Relaxed structures from a DFT study of Sn on C's site at the perfect 60° dislocation in C (Fd-3m)

They can include metastable forms and reference structures, such as a clean host or a free molecule. Learned potentials proposed many of the starting structures, and made any amorphous part.

The defect in the perfect supercell (C575Sn, charge +1, net moment 1 μB), relaxed in r2SCAN:
576
Lattice="13.0796 -12.3316 0 13.0796 12.3316 0 0 0 10.0687" pbc="T T T"
C 13.081 -10.787 0
C 14.531 -10.278 0.001
C 10.173 -8.726 0
C 14.527 -8.737 0.001
C 11.625 -8.217 0
C 15.976 -8.229 0.002
C 7.267 -6.674 -0.001
C 11.623 -6.677 0
C 15.969 -6.688 0.005
C 8.718 -6.163 0
C 13.073 -6.166 0.001
C 17.413 -6.181 0.01
C 8.719 -4.622 0
C 13.07 -4.624 0.001
C 17.374 -4.626 0.033
C 5.815 -4.11 0
C 10.17 -4.11 0
C 14.518 -4.111 0.003
C 18.799 -4.129 0.025
C 5.815 -2.568 0
C 10.171 -2.569 0
C 14.524 -2.569 0.001
C 23.262 -2.558 0.011
C 2.91 -2.056 0
C 7.267 -2.056 0
C 11.624 -2.057 0.001
C 15.976 -2.053 0.002
C 20.331 -1.978 0.019
C 2.908 -0.515 0
C 7.267 -0.516 0
C 11.626 -0.517 0
C 15.981 -0.511 0.001
C 20.329 -0.456 0.025
C 24.713 -0.504 0.001
C 0.004 0.003 0.001
C 4.36 -0.003 0.001
C 8.72 -0.004 0.001
C 13.079 -0.003 0.001
C 17.433 0.007 0.001
C 21.804 0.027 0.006
C 4.357 1.536 0.001
C 8.721 1.537 0.001
C 13.082 1.538 0
C 17.437 1.548 0
C 21.801 1.561 0.002
C 5.812 2.047 0.002
C 10.177 2.046 0.001
C 14.534 2.054 0
C 18.889 2.068 0.002
C 23.256 2.067 0.001
C 5.806 3.585 0.003
C 10.181 3.583 0.005
C 14.537 3.595 0
C 18.891 3.606 0
C 7.264 4.099 0.005
C 11.634 4.101 0.002
C 15.989 4.112 0
C 20.345 4.117 0
C 7.259 5.638 0.014
C 11.641 5.643 0.004
C 15.991 5.653 -0.001
C 13.091 6.162 0.002
C 17.442 6.168 0
C 13.096 7.705 0.002
C 17.444 7.709 -0.001
C 14.544 8.22 0
C 14.539 9.763 -0.001
C 11.635 10.281 0.002
C 8.759 6.105 0.063
C 10.241 8.203 0.058
C 8.888 7.587 0.269
C 12.353 -10.273 1.259
C 12.35 -8.733 1.259
C 16.707 -8.74 1.26
C 9.445 -8.215 1.259
C 13.801 -8.222 1.26
C 9.444 -6.675 1.258
C 13.797 -6.681 1.261
C 18.155 -6.688 1.263
C 6.54 -6.162 1.258
C 10.896 -6.164 1.259
C 15.245 -6.169 1.263
C 6.542 -4.622 1.258
C 10.895 -4.623 1.259
C 15.234 -4.625 1.269
C 19.608 -4.637 1.267
C 7.993 -4.11 1.258
C 12.345 -4.111 1.26
C 16.673 -4.113 1.275
C 21.094 -4.128 1.33
C 3.637 -2.568 1.258
C 7.993 -2.569 1.258
C 12.348 -2.57 1.259
C 16.699 -2.567 1.262
C 21.082 -2.559 1.265
C 5.089 -2.056 1.259
C 9.445 -2.057 1.259
C 13.801 -2.056 1.26
C 18.156 -2.05 1.261
C 22.533 -2.046 1.264
C 0.731 -0.512 1.259
C 5.088 -0.516 1.259
C 9.447 -0.517 1.259
C 13.804 -0.515 1.259
C 18.159 -0.503 1.261
C 22.529 -0.501 1.261
C 2.182 0 1.259
C 6.54 -0.004 1.26
C 10.9 -0.006 1.259
C 15.256 0.001 1.259
C 19.608 0.031 1.271
C 23.983 0.007 1.259
C 2.179 1.54 1.259
C 6.54 1.535 1.26
C 10.903 1.533 1.26
C 15.259 1.542 1.258
C 23.981 1.548 1.259
C 19.613 1.563 1.265
C 7.994 2.046 1.261
C 12.356 2.049 1.26
C 3.631 2.051 1.26
C 16.711 2.059 1.259
C 21.071 2.068 1.261
C 7.996 3.583 1.265
C 12.36 3.59 1.26
C 16.714 3.6 1.258
C 21.072 3.607 1.259
C 5.081 4.103 1.262
C 9.461 4.075 1.279
C 13.812 4.107 1.26
C 18.166 4.116 1.259
C 9.471 5.592 1.29
C 13.816 5.649 1.259
C 18.168 5.657 1.258
C 10.924 6.148 1.272
C 6.532 6.154 1.267
C 15.267 6.165 1.259
C 10.964 7.704 1.288
C 15.27 7.707 1.258
C 12.39 8.218 1.276
C 16.719 8.222 1.258
C 12.366 9.764 1.262
C 13.814 10.278 1.26
C 13.08 -10.788 2.517
C 14.532 -10.277 2.518
C 10.171 -8.73 2.517
C 14.529 -8.736 2.518
C 11.623 -8.219 2.518
C 15.981 -8.224 2.519
C 7.266 -6.674 2.517
C 11.621 -6.678 2.518
C 15.977 -6.683 2.519
C 8.718 -6.163 2.517
C 13.072 -6.167 2.519
C 17.43 -6.17 2.521
C 8.718 -4.622 2.517
C 13.068 -4.624 2.52
C 17.425 -4.627 2.521
C 5.816 -4.109 2.517
C 10.169 -4.11 2.517
C 14.516 -4.112 2.522
C 18.884 -4.114 2.52
C 5.815 -2.568 2.517
C 10.171 -2.57 2.517
C 14.525 -2.569 2.519
C 18.89 -2.568 2.515
C 23.262 -2.565 2.521
C 2.912 -2.055 2.517
C 7.267 -2.057 2.517
C 11.623 -2.058 2.518
C 15.978 -2.053 2.519
C 20.345 -2.048 2.518
C 2.91 -0.513 2.517
C 7.267 -0.517 2.518
C 11.626 -0.518 2.517
C 15.982 -0.511 2.518
C 20.343 -0.501 2.518
C 24.71 -0.51 2.517
C 0.003 0.002 2.517
C 4.362 -0.002 2.518
C 8.72 -0.006 2.518
C 13.079 -0.003 2.518
C 17.434 0.005 2.519
C 21.799 0.009 2.518
C 4.36 1.539 2.518
C 8.722 1.533 2.519
C 13.082 1.537 2.517
C 17.437 1.548 2.518
C 21.799 1.551 2.517
C 5.813 2.05 2.519
C 10.18 2.039 2.523
C 14.534 2.054 2.517
C 18.889 2.068 2.52
C 23.252 2.061 2.517
C 5.811 3.591 2.519
C 10.184 3.571 2.526
C 14.538 3.595 2.517
C 18.891 3.607 2.518
C 7.266 4.1 2.521
C 11.636 4.098 2.522
C 15.989 4.112 2.517
C 20.345 4.118 2.518
C 7.266 5.642 2.523
C 11.644 5.64 2.523
C 15.993 5.653 2.516
C 8.726 6.147 2.532
C 13.095 6.161 2.521
C 17.443 6.169 2.517
C 13.108 7.706 2.523
C 17.446 7.71 2.516
C 10.192 8.221 2.529
C 14.551 8.22 2.521
C 14.542 9.764 2.518
C 11.635 10.279 2.518
C 8.725 7.703 2.56
C 12.353 -10.274 3.775
C 12.35 -8.733 3.775
C 16.71 -8.738 3.776
C 9.444 -8.217 3.775
C 13.802 -8.222 3.776
C 9.444 -6.676 3.775
C 13.799 -6.68 3.776
C 18.16 -6.684 3.777
C 6.54 -6.162 3.775
C 10.895 -6.165 3.776
C 15.251 -6.168 3.776
C 6.541 -4.622 3.775
C 10.893 -4.623 3.776
C 15.248 -4.625 3.776
C 19.616 -4.628 3.776
C 7.993 -4.109 3.776
C 12.343 -4.111 3.776
C 16.703 -4.112 3.776
C 21.076 -4.113 3.777
C 3.639 -2.568 3.775
C 7.993 -2.569 3.776
C 12.348 -2.57 3.776
C 16.707 -2.568 3.776
C 21.075 -2.564 3.774
C 5.09 -2.055 3.776
C 9.445 -2.058 3.776
C 13.8 -2.055 3.776
C 18.162 -2.054 3.776
C 22.53 -2.05 3.774
C 0.731 -0.512 3.775
C 5.088 -0.515 3.776
C 9.447 -0.518 3.776
C 13.804 -0.515 3.776
C 18.163 -0.509 3.775
C 22.528 -0.507 3.774
C 2.183 0 3.776
C 6.541 -0.003 3.776
C 10.902 -0.008 3.777
C 15.256 0.001 3.776
C 19.616 0.009 3.774
C 23.982 0.004 3.775
C 2.18 1.541 3.776
C 6.54 1.537 3.776
C 10.905 1.528 3.777
C 15.259 1.542 3.775
C 23.98 1.546 3.775
C 19.617 1.552 3.774
C 7.995 2.047 3.777
C 12.358 2.047 3.777
C 3.633 2.053 3.776
C 16.711 2.059 3.775
C 21.071 2.063 3.775
C 7.995 3.587 3.777
C 12.363 3.587 3.776
C 16.714 3.6 3.775
C 21.072 3.604 3.775
C 5.084 4.106 3.777
C 9.454 4.093 3.778
C 13.814 4.106 3.776
C 18.165 4.118 3.775
C 9.456 5.635 3.777
C 13.82 5.647 3.775
C 18.168 5.657 3.775
C 6.536 6.159 3.777
C 10.911 6.158 3.777
C 15.27 6.165 3.776
C 10.92 7.705 3.774
C 15.276 7.708 3.775
C 12.373 8.22 3.775
C 16.722 8.222 3.776
C 12.364 9.764 3.774
C 13.815 10.278 3.775
C 13.08 -10.788 5.033
C 14.532 -10.277 5.034
C 10.172 -8.73 5.033
C 14.529 -8.736 5.034
C 11.623 -8.219 5.034
C 15.982 -8.224 5.034
C 7.266 -6.674 5.033
C 11.621 -6.678 5.033
C 15.978 -6.682 5.033
C 8.718 -6.162 5.034
C 13.072 -6.166 5.033
C 17.431 -6.17 5.033
C 8.718 -4.622 5.034
C 13.068 -4.624 5.032
C 17.426 -4.626 5.032
C 5.816 -4.109 5.035
C 10.169 -4.11 5.035
C 14.516 -4.112 5.031
C 18.884 -4.113 5.033
C 5.816 -2.568 5.034
C 10.171 -2.57 5.035
C 14.525 -2.569 5.033
C 18.89 -2.567 5.035
C 23.263 -2.564 5.027
C 2.912 -2.054 5.034
C 7.267 -2.057 5.035
C 11.623 -2.058 5.035
C 15.978 -2.053 5.032
C 20.345 -2.047 5.031
C 2.91 -0.513 5.034
C 7.267 -0.516 5.035
C 11.626 -0.518 5.035
C 15.982 -0.511 5.032
C 20.343 -0.499 5.029
C 24.711 -0.509 5.032
C 0.004 0.002 5.033
C 4.362 -0.002 5.034
C 8.72 -0.005 5.035
C 13.079 -0.003 5.035
C 17.434 0.005 5.032
C 21.8 0.01 5.031
C 4.36 1.539 5.034
C 8.722 1.534 5.034
C 13.082 1.537 5.035
C 17.437 1.548 5.032
C 21.799 1.551 5.031
C 10.179 2.04 5.033
C 5.813 2.05 5.035
C 14.534 2.054 5.035
C 18.888 2.07 5.029
C 23.252 2.061 5.033
C 5.811 3.591 5.034
C 10.184 3.575 5.029
C 14.538 3.595 5.034
C 18.891 3.607 5.031
C 7.266 4.101 5.034
C 11.636 4.099 5.032
C 15.989 4.112 5.034
C 20.345 4.118 5.033
C 7.266 5.643 5.031
C 11.644 5.641 5.029
C 15.993 5.653 5.034
C 8.725 6.149 5.024
C 13.095 6.161 5.031
C 17.443 6.169 5.034
C 8.726 7.705 4.99
C 13.108 7.706 5.026
C 17.446 7.71 5.034
C 10.193 8.222 5.021
C 14.551 8.221 5.03
C 14.543 9.764 5.032
C 11.636 10.28 5.031
C 21.094 -4.124 6.225
C 12.353 -10.273 6.291
C 12.351 -8.732 6.291
C 16.708 -8.739 6.292
C 9.445 -8.215 6.291
C 13.801 -8.222 6.292
C 9.445 -6.675 6.292
C 13.797 -6.681 6.291
C 18.155 -6.687 6.29
C 6.54 -6.162 6.293
C 10.896 -6.164 6.292
C 15.246 -6.169 6.29
C 6.542 -4.622 6.293
C 10.895 -4.623 6.292
C 15.235 -4.625 6.283
C 19.609 -4.636 6.286
C 7.993 -4.11 6.293
C 12.345 -4.111 6.292
C 16.674 -4.113 6.278
C 3.637 -2.568 6.293
C 7.993 -2.569 6.293
C 12.349 -2.57 6.293
C 16.699 -2.566 6.289
C 21.081 -2.553 6.281
C 5.089 -2.056 6.293
C 9.445 -2.057 6.294
C 13.801 -2.056 6.293
C 18.157 -2.049 6.29
C 22.534 -2.045 6.285
C 0.732 -0.511 6.291
C 5.088 -0.515 6.293
C 9.447 -0.516 6.293
C 13.804 -0.515 6.293
C 18.159 -0.502 6.288
C 22.53 -0.499 6.287
C 2.183 0 6.292
C 6.54 -0.004 6.293
C 10.9 -0.006 6.294
C 15.256 0.001 6.292
C 19.608 0.036 6.276
C 23.984 0.008 6.29
C 2.18 1.541 6.292
C 6.54 1.536 6.293
C 10.903 1.534 6.293
C 15.259 1.542 6.292
C 23.981 1.549 6.29
C 19.613 1.566 6.282
C 7.994 2.047 6.293
C 12.356 2.05 6.293
C 3.632 2.052 6.292
C 16.711 2.059 6.292
C 21.071 2.07 6.288
C 7.995 3.585 6.29
C 12.36 3.59 6.292
C 16.714 3.6 6.292
C 21.072 3.607 6.29
C 5.081 4.103 6.292
C 9.459 4.079 6.28
C 13.812 4.107 6.293
C 18.166 4.117 6.292
C 9.47 5.601 6.265
C 13.816 5.649 6.291
C 18.168 5.657 6.292
C 6.532 6.156 6.288
C 10.923 6.151 6.282
C 15.267 6.165 6.293
C 10.966 7.705 6.26
C 15.27 7.708 6.292
C 12.391 8.219 6.275
C 16.719 8.222 6.293
C 12.367 9.765 6.287
C 13.815 10.279 6.291
C 8.892 7.598 7.277
C 13.081 -10.786 7.55
C 10.173 -8.726 7.549
C 15.969 -6.687 7.548
C 17.414 -6.18 7.544
C 17.375 -4.625 7.521
C 14.518 -4.111 7.549
C 18.801 -4.126 7.53
C 23.265 -2.555 7.536
C 20.331 -1.967 7.527
C 20.326 -0.45 7.518
C 24.714 -0.503 7.548
C 0.005 0.003 7.549
C 17.433 0.007 7.55
C 21.804 0.029 7.542
C 17.437 1.549 7.55
C 21.801 1.562 7.546
C 18.889 2.068 7.548
C 23.256 2.068 7.549
C 10.181 3.584 7.55
C 18.891 3.607 7.55
C 7.257 5.641 7.542
C 11.64 5.643 7.548
C 8.753 6.113 7.505
C 13.096 7.705 7.548
C 10.242 8.205 7.493
C 11.636 10.282 7.547
C 14.531 -10.278 7.551
C 14.527 -8.737 7.55
C 11.625 -8.216 7.551
C 15.976 -8.229 7.551
C 7.267 -6.674 7.551
C 11.623 -6.677 7.551
C 8.719 -6.163 7.551
C 13.073 -6.165 7.551
C 8.719 -4.622 7.551
C 13.07 -4.624 7.551
C 5.816 -4.109 7.552
C 10.17 -4.11 7.552
C 5.815 -2.568 7.551
C 10.171 -2.569 7.552
C 14.524 -2.568 7.551
C 18.873 -2.555 7.551
C 2.91 -2.055 7.551
C 7.267 -2.056 7.552
C 11.624 -2.057 7.552
C 15.976 -2.053 7.55
C 2.908 -0.515 7.551
C 7.267 -0.515 7.552
C 11.626 -0.517 7.552
C 15.981 -0.511 7.55
C 4.36 -0.003 7.551
C 8.72 -0.004 7.553
C 13.079 -0.002 7.552
C 4.357 1.537 7.551
C 8.721 1.537 7.552
C 13.082 1.538 7.552
C 5.812 2.048 7.551
C 10.177 2.046 7.553
C 14.534 2.054 7.552
C 5.806 3.586 7.551
C 14.537 3.596 7.551
C 7.264 4.1 7.551
C 11.634 4.102 7.551
C 15.989 4.112 7.551
C 20.345 4.117 7.55
C 15.991 5.653 7.551
C 13.091 6.162 7.55
C 17.442 6.168 7.551
C 17.444 7.71 7.551
C 14.544 8.22 7.551
C 14.539 9.763 7.551
C 12.358 -10.266 8.809
C 16.698 -8.753 8.811
C 12.353 -8.728 8.81
C 9.446 -8.215 8.81
C 13.803 -8.22 8.81
C 9.445 -6.675 8.809
C 13.799 -6.679 8.81
C 18.123 -6.733 8.812
C 6.54 -6.163 8.81
C 10.896 -6.164 8.81
C 15.248 -6.169 8.811
C 19.547 -6.223 8.813
C 19.292 -4.736 8.811
C 6.541 -4.622 8.81
C 10.895 -4.623 8.81
C 15.239 -4.624 8.81
C 7.993 -4.11 8.81
C 12.346 -4.111 8.81
C 16.68 -4.11 8.811
Sn 21.065 -4.111 8.814
C 3.637 -2.568 8.81
C 7.993 -2.569 8.81
C 12.349 -2.57 8.81
C 16.697 -2.566 8.81
C 21.075 -2.22 8.8
C 5.089 -2.056 8.81
C 9.445 -2.057 8.81
C 13.801 -2.056 8.81
C 18.151 -2.046 8.81
C 22.555 -1.973 8.807
C 0.729 -0.513 8.809
C 5.088 -0.515 8.81
C 9.447 -0.516 8.81
C 13.804 -0.515 8.81
C 18.158 -0.501 8.809
C 22.562 -0.454 8.807
C 2.18 -0.003 8.81
C 6.541 -0.003 8.811
C 10.9 -0.005 8.811
C 15.256 0.001 8.81
C 19.608 0.028 8.808
C 23.999 0.032 8.809
C 2.176 1.536 8.81
C 6.54 1.538 8.811
C 10.903 1.535 8.811
C 15.259 1.543 8.81
C 19.614 1.562 8.809
C 23.99 1.563 8.809
C 3.626 2.044 8.81
C 7.994 2.05 8.811
C 12.356 2.05 8.811
C 16.711 2.059 8.81
C 21.072 2.067 8.809
C 7.994 3.592 8.812
C 12.359 3.591 8.81
C 16.714 3.6 8.809
C 21.072 3.606 8.809
C 5.062 4.08 8.812
C 9.453 4.098 8.812
C 13.811 4.108 8.81
C 18.166 4.116 8.81
C 9.466 5.637 8.813
C 13.815 5.65 8.81
C 18.168 5.657 8.809
C 10.915 6.155 8.811
C 15.266 6.165 8.81
C 10.922 7.694 8.809
C 15.268 7.708 8.809
C 12.367 8.218 8.809
C 16.718 8.222 8.81
C 12.358 9.763 8.809
C 13.81 10.276 8.809
C 18.872 -2.558 10.067
